Relaxed surfaces of ZnAs2K4 (R-3m)

Miller indices refer to the conventional cell with roughly a = 5.7 Å, c = 26.6 Å. A slab's termination, or an adsorbate's site, needn't be the most stable one. Unless it was free, the lattice is the bulk crystal's, which may come from another functional.

A (10-11) slab (6 As, 12 K and 3 Zn atoms), relaxed in r2SCAN+rVV10:
21
Lattice="5.6859 0 0 -2.8429 9.0508 0 0 0 28.9535" pbc="T T F"
K 2.843 1.23 7.792
K 0 5.484 8.653
As 0 2.262 9.227
Zn 2.843 9.036 9.534
As 2.843 6.805 10.011
K 2.843 3.611 10.708
K 0 8.077 11.456
K 0 1.859 12.616
K 2.843 6.378 13.462
As 2.843 3.137 14.085
Zn 2.843 0.893 14.477
As 0 7.7 14.868
K 0 4.459 15.492
K 2.843 8.978 16.338
K 2.843 2.76 17.497
K 0 7.226 18.245
As 0 4.032 18.943
Zn 0 1.801 19.419
As 2.843 8.575 19.727
K 2.843 5.353 20.3
K 2.843 0.555 21.162

A (1 0 -1 10) slab (10 As, 20 K and 5 Zn atoms), relaxed in r2SCAN+rVV10 with the first 17 atoms held:
35
Lattice="5.6859 0 0 0 18.6717 0 0 0 29.2473" pbc="T T F"
K 0 4.011 12.078
Zn 0 11.372 12.276
K 0 0.061 12.475
As 2.843 16.788 12.618
K 0 14.889 12.677
K 2.843 12.183 14.223
As 0 10.284 14.282
K 2.843 8.339 14.425
Zn 2.843 15.7 14.624
K 2.843 4.39 14.822
K 2.843 0.546 15.024
As 0 2.445 14.966
As 2.843 14.613 16.629
K 0 16.512 16.57
K 0 12.668 16.773
Zn 0 1.357 16.971
K 0 8.718 17.169
K 0 6.433 7.815
K 0 10.156 7.873
As 2.843 8.216 8.035
Zn 2.843 6.959 9.949
K 2.843 14.363 10.175
As 0 12.496 10.291
K 2.843 10.508 10.467
K 0 7.798 11.855
As 2.843 5.848 11.952
As 2.843 6.881 17.296
K 0 4.931 17.392
K 2.843 2.221 18.78
As 0 0.233 18.956
K 2.843 17.038 19.073
Zn 2.843 5.769 19.299
As 2.843 4.513 21.212
K 0 2.573 21.374
K 0 6.296 21.432

A (10-17) slab (8 As, 16 K and 4 Zn atoms), relaxed in r2SCAN+rVV10:
28
Lattice="5.6859 0 0 -2.8429 14.5339 0 0 0 28.7108" pbc="T T F"
K 0 6.563 7.516
As 2.843 8.249 8.05
K 0 10.164 8.293
Zn 2.843 6.744 9.778
K 2.843 9.939 10.981
As 0 11.888 11.166
K 2.843 13.697 11.245
K 0 3.679 11.448
As 2.843 5.472 11.681
K 0 7.351 11.885
Zn 0 10.6 13.048
K 0 14.08 13.746
As 0 1.411 13.832
K 2.843 3.355 14.147
K 2.843 7.286 14.564
As 0 9.23 14.879
K 2.843 11.095 14.965
Zn 0 0.042 15.662
K 0 3.29 16.826
As 2.843 5.17 17.029
K 0 6.962 17.263
K 0 11.478 17.466
As 2.843 13.288 17.545
K 2.843 0.703 17.73
Zn 2.843 3.898 18.933
K 0 0.477 20.417
As 2.843 2.392 20.661
K 0 4.078 21.195

A (0001) slab (6 As, 12 K and 3 Zn atoms), relaxed in r2SCAN+rVV10 with the first 7 atoms held:
21
Lattice="5.6859 0 0 -2.8429 4.9241 0 0 0 40.031" pbc="T T F"
K 0 3.283 16.681
As 2.843 1.641 17.734
K 0 0 18.691
Zn 2.843 1.641 20.015
K 0 3.283 21.34
As 2.843 1.641 22.297
K 0 0 23.35
K 0 0 7.846
As 0 3.283 8.817
K 2.843 1.641 9.871
Zn 0 3.283 11.102
K 0 0 12.461
As 0 3.283 13.387
K 2.843 1.641 14.455
K 2.843 1.641 25.576
As 0 0 26.644
K 0 3.283 27.57
Zn 0 0 28.929
K 2.843 1.641 30.16
As 0 0 31.214
K 0 3.283 32.185
